Relaxed structures: P42/nmc HfO2(101) on P-3m1 CaCd2P2(0001)

2 cells of HfO2(101) on 3 of CaCd2P2(0001), with [1-1-1] along [1-100]; the film is strained by +3.9% and +2.4% in the plane and −2.9% along its normal. The learned potential PET-MAD placed the film on the substrate, for up to three pairs of terminations. DFT then relaxed up to 6 Å on each side of the interface, with the rest of the substrate held and the rest of the film rigid, and the same atoms of each slab alone.

The interface (12 Ca, 24 Cd, 28 Hf, 56 O and 24 P atoms), relaxed in r2SCAN+rVV10:
144
Lattice="0 7.4086 0 -6.4161 -3.7043 0 0 0 60.48" pbc="T T F"
Cd -4.28 -2.467 6.907
Cd -2.141 1.237 6.907
Cd -0.003 4.941 6.907
P -2.143 -1.233 7.445
P -4.281 2.471 7.445
P -0.004 2.471 7.445
Ca -4.277 0.002 9.229
Ca 0 0.002 9.229
Ca -2.138 3.706 9.229
P -4.277 -2.469 10.888
P -2.139 1.235 10.888
P 0 4.94 10.888
Cd -2.139 -1.235 11.724
Cd -4.277 2.469 11.724
Cd 0 2.47 11.724
Cd -4.277 -2.47 13.656
Cd -2.139 1.235 13.656
Cd 0 4.939 13.656
P -2.139 -1.235 14.515
P -4.277 2.469 14.515
P 0 2.47 14.515
Ca -4.277 0 16.195
Ca 0 0 16.195
Ca -2.139 3.704 16.195
P -4.277 -2.47 17.876
P -2.139 1.235 17.876
P 0 4.939 17.876
Cd -2.139 -1.235 18.735
Cd -4.277 2.469 18.735
Cd 0 2.47 18.735
Cd -4.277 -2.47 20.666
Cd -2.139 1.235 20.666
Cd 0 4.939 20.666
P -2.139 -1.235 21.526
P -4.277 2.469 21.526
P 0 2.47 21.526
Ca -4.277 0 23.206
Ca 0 0 23.206
Ca -2.139 3.704 23.206
P -4.277 -2.47 24.886
P -2.139 1.235 24.886
P 0 4.939 24.886
Cd -2.139 -1.235 25.746
Cd -4.277 2.469 25.746
Cd 0 2.47 25.746
Cd -4.277 -2.47 27.677
Cd -2.139 1.235 27.677
Cd 0 4.939 27.677
P -6.412 -1.238 28.53
P -2.136 -1.231 28.531
P -4.285 2.468 28.526
Ca -4.296 -0.006 30.218
Ca -6.406 3.7 30.187
Ca -2.134 3.718 30.209
P -2.196 1.3 31.802
P -4.192 4.915 31.979
P -0.04 4.858 32.145
Cd -2.107 -1.115 32.548
Cd -0.004 2.315 32.549
Cd -4.33 2.457 32.611
O -1.902 -0.199 34.726
O -5.952 -1.756 34.763
O -4.758 1.849 34.97
O -1.84 3.509 35.27
Hf -6.003 0.12 35.462
Hf -2.754 1.59 35.52
Hf -6.081 3.762 35.705
Hf -2.624 5.46 35.715
O -0.62 5.613 36.206
O -3.927 -0.323 36.282
O -4.236 4.276 36.28
O -1.045 1.172 36.673
O -6.238 -0.131 37.47
O -3.354 1.925 37.463
O -2.585 5.348 37.838
O -5.904 3.369 37.972
Hf -3.837 3.694 38.326
Hf -3.85 -0.095 38.399
Hf -0.513 5.305 38.387
Hf -0.603 1.711 38.545
O -5.003 -1.808 38.965
O -1.962 0.206 39.058
O -1.695 3.318 39.232
O -5.017 1.29 39.306
O -4 3.692 40.404
O -0.792 5.544 40.404
O -3.755 -0.444 40.719
O -0.547 1.408 40.719
Hf -4.937 -2.101 41.211
Hf -1.729 -0.249 41.211
Hf -4.952 1.635 41.318
Hf -1.744 3.487 41.318
O -6.138 -0.016 41.819
O -2.93 1.836 41.819
O -5.888 3.252 42.126
O -2.68 5.104 42.126
O -5.038 -1.918 43.248
O -1.83 -0.066 43.248
O -4.793 1.354 43.564
O -1.585 3.206 43.564
Hf -5.975 -0.303 44.055
Hf -2.767 1.55 44.055
Hf -5.99 3.433 44.163
Hf -2.782 5.286 44.163
O -3.968 3.635 44.663
O -0.76 5.487 44.663
O -3.719 -0.506 44.97
O -0.511 1.346 44.97
O -6.077 -0.12 46.093
O -2.869 1.732 46.093
O -5.832 3.153 46.409
O -2.623 5.005 46.409
Hf -3.805 3.348 46.9
Hf -0.597 5.2 46.9
Hf -3.82 -0.325 47.008
Hf -0.612 1.528 47.008
O -5.007 -1.975 47.508
O -1.798 -0.123 47.508
O -4.757 1.292 47.815
O -1.549 3.145 47.815
O -4.049 3.454 48.935
O -0.841 5.306 48.935
O -3.592 -0.592 49.247
O -0.384 1.26 49.247
Hf -4.752 -2.22 49.746
Hf -1.544 -0.367 49.746
Hf -4.685 1.534 49.868
Hf -1.477 3.387 49.868
O -5.89 -0.145 50.356
O -2.682 1.707 50.356
O -5.951 2.915 50.719
O -2.743 4.767 50.719
O -5.2 -2.231 51.724
O -1.992 -0.378 51.724
O -4.502 1.169 52.049
O -1.294 3.021 52.049
Hf -5.645 -0.398 52.542
Hf -2.437 1.454 52.542
Hf -5.836 3.265 52.719
Hf -2.628 5.118 52.719
O -3.743 3.371 53.216
O -0.535 5.223 53.216
O -3.902 -0.952 53.543
O -0.694 0.9 53.543

The strained slab of P42/nmc HfO2(101) alone (28 Hf and 56 O atoms), relaxed in r2SCAN+rVV10:
84
Lattice="0 7.4086 0 -6.4161 -3.7043 0 0 0 32" pbc="T T F"
O -4.778 -1.245 6.546
O -1.697 3.211 6.734
O -1.806 0.036 6.762
O -4.988 1.712 7.007
Hf -2.875 1.695 7.408
Hf -6.215 -0.188 7.455
Hf -3.108 -1.736 7.595
Hf -6.243 3.363 7.659
O -4.239 4.005 8.091
O -0.99 5.419 8.086
O -0.346 1.577 8.335
O -3.646 -0.079 8.537
O -2.726 2.211 9.348
O -6.103 0.04 9.521
O -6.061 3.201 9.735
O -2.85 5.244 9.854
Hf -4.029 3.514 10.249
Hf -0.844 5.245 10.294
Hf -0.79 1.705 10.354
Hf -4.017 -0.243 10.489
O -5.164 -1.904 10.908
O -1.967 0.112 10.909
O -4.712 1.538 11.185
O -1.573 3.384 11.225
O -4.007 3.698 12.332
O -0.799 5.55 12.332
O -3.762 -0.438 12.648
O -0.554 1.414 12.648
Hf -4.944 -2.095 13.139
Hf -1.736 -0.243 13.139
Hf -4.959 1.641 13.247
Hf -1.751 3.493 13.247
O -6.145 -0.01 13.747
O -2.937 1.843 13.747
O -5.895 3.258 14.054
O -2.687 5.11 14.054
O -5.045 -1.912 15.177
O -1.837 -0.06 15.177
O -4.8 1.36 15.492
O -1.592 3.212 15.492
Hf -5.982 -0.296 15.984
Hf -2.774 1.556 15.984
Hf -5.997 3.439 16.092
Hf -2.789 5.292 16.092
O -3.975 3.641 16.592
O -0.767 5.493 16.592
O -3.726 -0.5 16.899
O -0.518 1.352 16.899
O -6.084 -0.114 18.021
O -2.876 1.738 18.021
O -5.838 3.159 18.337
O -2.63 5.011 18.337
Hf -3.812 3.354 18.829
Hf -0.604 5.206 18.829
Hf -3.827 -0.319 18.936
Hf -0.619 1.534 18.936
O -5.013 -1.969 19.436
O -1.805 -0.117 19.436
O -4.764 1.299 19.743
O -1.556 3.151 19.743
O -4.056 3.46 20.864
O -0.848 5.312 20.864
O -3.599 -0.586 21.175
O -0.391 1.266 21.175
Hf -4.759 -2.213 21.674
Hf -1.551 -0.361 21.674
Hf -4.692 1.541 21.796
Hf -1.484 3.393 21.796
O -5.897 -0.139 22.284
O -2.689 1.713 22.284
O -5.958 2.921 22.648
O -2.75 4.773 22.648
O -5.207 -2.224 23.652
O -1.999 -0.372 23.652
O -4.509 1.175 23.978
O -1.301 3.027 23.978
Hf -5.652 -0.392 24.47
Hf -2.444 1.46 24.47
Hf -5.843 3.271 24.647
Hf -2.635 5.124 24.647
O -3.75 3.377 25.145
O -0.542 5.229 25.145
O -3.909 -0.946 25.471
O -0.701 0.906 25.471
